Relaxed structures: Sr2AlTaO6

In Sr2AlTaO6, every Ta atom was replaced by V or Nb. Each began in the structure of Sr2AlTaO6, and the atoms and the lattice relaxed within its symmetry.

Sr2AlTaO6 (Fm-3m), relaxed in LDA (ABINIT):
{"group": "Fm-3m", "cell": {"a": 7.676}, "sites": [["Al", "4a", 0, 0, 0], ["O", "24e", 0, 0, 0.2452], ["Sr", "8c", 0.25, 0.25, 0.25], ["Ta", "4b", 0, 0, 0.5]]}

Sr2AlTaO6 (Fm-3m), relaxed in OFR2 (VASP):
{"group": "Fm-3m", "cell": {"a": 7.781}, "sites": [["Al", "4a", 0, 0, 0], ["O", "24e", 0, 0, 0.2453], ["Sr", "8c", 0.25, 0.25, 0.25], ["Ta", "4b", 0, 0, 0.5]]}

Sr2AlTaO6 (Fm-3m), relaxed in MS2 (VASP):
{"group": "Fm-3m", "cell": {"a": 7.784}, "sites": [["Al", "4a", 0, 0, 0], ["O", "24e", 0, 0, 0.2453], ["Sr", "8c", 0.25, 0.25, 0.25], ["Ta", "4b", 0, 0, 0.5]]}

Sr2AlVO6 (Fm-3m), relaxed in HSE06 (VASP):
{"group": "Fm-3m", "cell": {"a": 7.578}, "sites": [["Al", "4a", 0, 0, 0], ["O", "24e", 0, 0, 0.253], ["Sr", "8c", 0.25, 0.25, 0.25], ["V", "4b", 0, 0, 0.5]]}

Sr2AlVO6 (Fm-3m), relaxed in LDA (ABINIT):
{"group": "Fm-3m", "cell": {"a": 7.482}, "sites": [["Al", "4a", 0, 0, 0], ["O", "24e", 0, 0, 0.2515], ["Sr", "8c", 0.25, 0.25, 0.25], ["V", "4b", 0, 0, 0.5]]}

Sr2AlVO6 (Fm-3m), relaxed in OFR2 (VASP):
{"group": "Fm-3m", "cell": {"a": 7.582}, "sites": [["Al", "4a", 0, 0, 0], ["O", "24e", 0, 0, 0.2518], ["Sr", "8c", 0.25, 0.25, 0.25], ["V", "4b", 0, 0, 0.5]]}

Sr2AlVO6 (Fm-3m), relaxed in MS2 (VASP):
{"group": "Fm-3m", "cell": {"a": 7.598}, "sites": [["Al", "4a", 0, 0, 0], ["O", "24e", 0, 0, 0.2514], ["Sr", "8c", 0.25, 0.25, 0.25], ["V", "4b", 0, 0, 0.5]]}

Sr2AlNbO6 (Fm-3m), relaxed in MS2 (VASP):
{"group": "Fm-3m", "cell": {"a": 7.815}, "sites": [["Al", "4a", 0, 0, 0], ["Nb", "4b", 0, 0, 0.5], ["O", "24e", 0, 0, 0.2439], ["Sr", "8c", 0.25, 0.25, 0.25]]}

Sr2AlVO6 (Fm-3m), held on the lattice of Sr2AlTaO6, relaxed in HSE06 (VASP):
{"group": "Fm-3m", "cell": {"a": 7.785}, "sites": [["Al", "4a", 0, 0, 0], ["O", "24e", 0, 0, 0.2547], ["Sr", "8c", 0.25, 0.25, 0.25], ["V", "4b", 0, 0, 0.5]]}

Sr2AlVO6 (Fm-3m), held on the lattice of Sr2AlTaO6, relaxed in PBEsol (Quantum ESPRESSO):
{"group": "Fm-3m", "cell": {"a": 7.773}, "sites": [["Al", "4a", 0, 0, 0], ["O", "24e", 0, 0, 0.2535], ["Sr", "8c", 0.25, 0.25, 0.25], ["V", "4b", 0, 0, 0.5]]}

Sr2AlVO6 (Fm-3m), held on the lattice of Sr2AlTaO6, relaxed in r2SCAN (VASP):
{"group": "Fm-3m", "cell": {"a": 7.794}, "sites": [["Al", "4a", 0, 0, 0], ["O", "24e", 0, 0, 0.2532], ["Sr", "8c", 0.25, 0.25, 0.25], ["V", "4b", 0, 0, 0.5]]}

Sr2AlVO6 (Fm-3m), held on the lattice of Sr2AlTaO6, relaxed in LDA (ABINIT):
{"group": "Fm-3m", "cell": {"a": 7.676}, "sites": [["Al", "4a", 0, 0, 0], ["O", "24e", 0, 0, 0.253], ["Sr", "8c", 0.25, 0.25, 0.25], ["V", "4b", 0, 0, 0.5]]}

Sr2AlVO6 (Fm-3m), held on the lattice of Sr2AlTaO6, relaxed in OFR2 (VASP):
{"group": "Fm-3m", "cell": {"a": 7.781}, "sites": [["Al", "4a", 0, 0, 0], ["O", "24e", 0, 0, 0.2532], ["Sr", "8c", 0.25, 0.25, 0.25], ["V", "4b", 0, 0, 0.5]]}

Sr2AlVO6 (Fm-3m), held on the lattice of Sr2AlTaO6, relaxed in MS2 (VASP):
{"group": "Fm-3m", "cell": {"a": 7.784}, "sites": [["Al", "4a", 0, 0, 0], ["O", "24e", 0, 0, 0.2528], ["Sr", "8c", 0.25, 0.25, 0.25], ["V", "4b", 0, 0, 0.5]]}
